Relaxed structures: Im-3m Na(110) on P6/mmm YGa2(0001)

6 cells of Na(110) on 5 of YGa2(0001), with [1-1-1] along [1-100]; the film is strained by +1.6% and −0.5% in the plane and −0.4% along its normal. The learned potential PET-MAD placed the film on the substrate, for up to three pairs of terminations. DFT then relaxed up to 6 Å on each side of the interface, with the rest of the substrate held and the rest of the film rigid, and the same atoms of each slab alone.

The interface (Ga30Na24Y15), relaxed in r2SCAN+rVV10:
69
Lattice="0 7.2119 0 -10.4095 -3.606 0 0 0 34.56" pbc="T T F"
Y -8.336 -0.003 6.67
Y -4.172 -0.003 6.67
Y -0.008 -0.003 6.67
Y -6.254 3.603 6.67
Y -2.09 3.602 6.67
Ga -8.33 -2.406 8.565
Ga -6.248 -1.205 8.572
Ga -6.248 1.2 8.565
Ga -2.085 1.2 8.565
Ga -8.33 2.401 8.572
Ga -4.166 2.401 8.572
Ga -0.002 2.401 8.572
Ga -4.167 4.806 8.565
Ga -0.003 4.806 8.565
Ga -2.084 6.006 8.572
Y -8.328 -0.003 10.623
Y -4.165 -0.003 10.623
Y -6.246 3.603 10.623
Y -2.083 3.603 10.623
Y -0.001 7.209 10.623
Ga -8.33 -2.405 12.622
Ga -6.244 1.2 12.606
Ga -2.085 1.2 12.614
Ga -4.165 4.804 12.614
Ga -0.002 4.81 12.627
Ga -6.245 -1.206 12.681
Ga -8.326 2.399 12.675
Ga -4.164 2.395 12.702
Ga -0.004 2.401 12.669
Ga -2.085 6.006 12.676
Y -8.315 0.001 14.702
Y -4.159 -0.032 14.721
Y -0.024 0.012 14.706
Y -6.242 3.606 14.708
Y -2.085 3.607 14.717
Ga -4.17 2.373 16.485
Ga -8.349 -2.387 16.59
Ga -6.239 -1.214 16.607
Ga -10.389 1.223 16.574
Ga -8.314 2.409 16.58
Ga -0.016 2.415 16.609
Ga -2.089 6.012 16.645
Ga -4.159 4.755 16.727
Ga -6.232 1.196 16.795
Ga -2.1 1.212 16.828
Na -8.253 0.028 18.718
Na -0.01 0.078 18.709
Na -6.736 3.727 18.792
Na -4.237 -0.516 18.868
Na -1.416 3.92 18.918
Na -4.003 2.514 19.401
Na -9.395 -1.396 21.991
Na -2.344 0.058 21.987
Na -9.343 2.206 21.999
Na -5.938 1.183 22.071
Na -5.827 4.838 22.105
Na -2.399 3.672 22.332
Na -4.129 -1.244 25.057
Na -7.599 -0.042 25.057
Na -0.659 1.16 25.057
Na -4.129 2.362 25.057
Na -7.599 3.564 25.057
Na -0.659 4.766 25.057
Na -9.334 -1.24 27.979
Na -2.394 -0.039 27.979
Na -5.864 1.163 27.979
Na -9.334 2.365 27.979
Na -2.394 3.568 27.979
Na -5.864 4.769 27.979

The strained slab of Im-3m Na(110) alone (Na24), relaxed in r2SCAN+rVV10:
24
Lattice="0 7.2119 0 -10.4095 -3.606 0 0 0 22.4" pbc="T T F"
Na -4.129 -1.253 6.829
Na -7.609 -0.062 6.816
Na -0.615 1.134 6.834
Na -4.09 2.358 6.836
Na -7.583 3.55 6.823
Na -0.687 4.762 6.826
Na -2.389 -0.045 9.735
Na -5.864 1.147 9.719
Na -9.334 2.339 9.729
Na -2.386 3.549 9.744
Na -5.862 4.748 9.743
Na -9.342 -1.249 9.755
Na -4.122 -1.253 12.662
Na -7.592 -0.051 12.662
Na -0.652 1.151 12.662
Na -4.122 2.353 12.662
Na -7.592 3.555 12.662
Na -0.652 4.757 12.662
Na -9.326 -1.249 15.584
Na -2.386 -0.047 15.584
Na -5.856 1.155 15.584
Na -9.326 2.357 15.584
Na -2.386 3.559 15.584
Na -5.856 4.761 15.584

The interface (Ga30Na24Y15), relaxed in r2SCAN+rVV10:
69
Lattice="0 7.2119 0 -10.4095 -3.606 0 0 0 35.84" pbc="T T F"
Ga -8.332 -2.408 7.071
Ga -6.25 -1.207 7.076
Ga -6.25 1.198 7.071
Ga -2.087 1.198 7.071
Ga -8.332 2.399 7.076
Ga -4.168 2.399 7.076
Ga -0.004 2.399 7.076
Ga -4.168 4.804 7.071
Ga -0.005 4.804 7.071
Ga -2.086 6.005 7.076
Y -8.328 -0.003 8.89
Y -4.164 -0.003 8.89
Y -6.246 3.603 8.89
Y -2.082 3.603 8.89
Y 0 7.209 8.89
Ga -8.329 -2.405 10.925
Ga -6.247 -1.204 10.941
Ga -6.247 1.201 10.925
Ga -2.083 1.201 10.925
Ga -8.329 2.402 10.941
Ga -4.165 2.402 10.941
Ga -0.001 2.402 10.941
Ga -4.165 4.807 10.925
Ga -0.001 4.807 10.925
Ga -2.083 6.008 10.941
Y -8.329 -0.002 12.914
Y -4.163 -0.003 12.915
Y -0.005 -0.001 12.912
Y -6.244 3.603 12.912
Y -2.086 3.605 12.915
Ga -8.329 -2.402 14.989
Ga -6.248 -1.213 15.012
Ga -6.25 1.199 14.99
Ga -2.088 1.203 14.989
Ga -8.331 2.402 15.008
Ga -4.162 2.396 15.026
Ga 0.001 2.406 15.011
Ga -4.162 4.803 14.996
Ga -0.002 4.817 14.993
Ga -2.089 6.008 15.032
Y -8.325 0.004 16.917
Y -4.212 -0.015 16.911
Y -0.004 0.027 16.892
Y -6.248 3.584 16.892
Y -2.041 3.601 16.909
Na -6.929 -1.98 20.003
Na -10.354 -1.233 19.951
Na -6.205 1.373 19.96
Na -9.639 2.126 20.021
Na -2.57 0.094 20.054
Na -3.622 3.87 20.057
Na -4.799 -1.083 22.968
Na -8.277 0.076 22.999
Na -8.258 3.679 23.015
Na -1.348 4.871 22.954
Na -1.309 1.284 23.144
Na -4.794 2.493 23.126
Na -9.993 -1.128 25.997
Na -3.053 0.074 25.997
Na -6.523 1.276 25.997
Na -9.993 2.478 25.997
Na -3.053 3.68 25.997
Na -6.523 4.882 25.997
Na -4.788 -1.125 28.92
Na -8.257 0.077 28.92
Na -1.318 1.279 28.92
Na -4.788 2.481 28.92
Na -8.257 3.683 28.92
Na -1.318 4.885 28.92
